Relaxed surfaces of InAlMgO4 (P2/m)

Miller indices refer to the conventional cell with roughly a = 5.6 Å, b = 3.2 Å, c = 8.9 Å, beta = 102.2°. A slab's termination, or an adsorbate's site, needn't be the most stable one. Unless it was free, the lattice is the bulk crystal's, which may come from another functional.

A (001) slab (4 Al, 4 In, 4 Mg and 16 O atoms), relaxed in r2SCAN:
28
Lattice="3.2593 0 0 0 5.7341 0 0 0 29.2058" pbc="T T F"
O 0 0.165 7.117
O 1.63 2.716 7.142
Mg 1.63 4.817 7.401
Al 0 1.885 7.504
O 0 1.956 9.321
O 1.63 4.735 9.398
In 0 5.728 10.403
In 1.63 2.881 10.478
O 1.63 0.966 11.438
O 0 3.823 11.617
Mg 1.63 0.929 13.398
Al 0 3.827 13.479
O 1.63 2.943 13.642
O 0 5.614 13.725
O 0 3.862 15.481
O 1.63 0.799 15.564
Al 0 5.649 15.726
Mg 1.63 2.813 15.808
O 0 5.654 17.589
O 1.63 2.776 17.768
In 1.63 0.861 18.728
In 0 3.748 18.802
O 1.63 4.741 19.808
O 0 1.786 19.885
Al 0 1.857 21.701
Mg 1.63 4.659 21.805
O 1.63 1.026 22.064
O 0 3.577 22.089
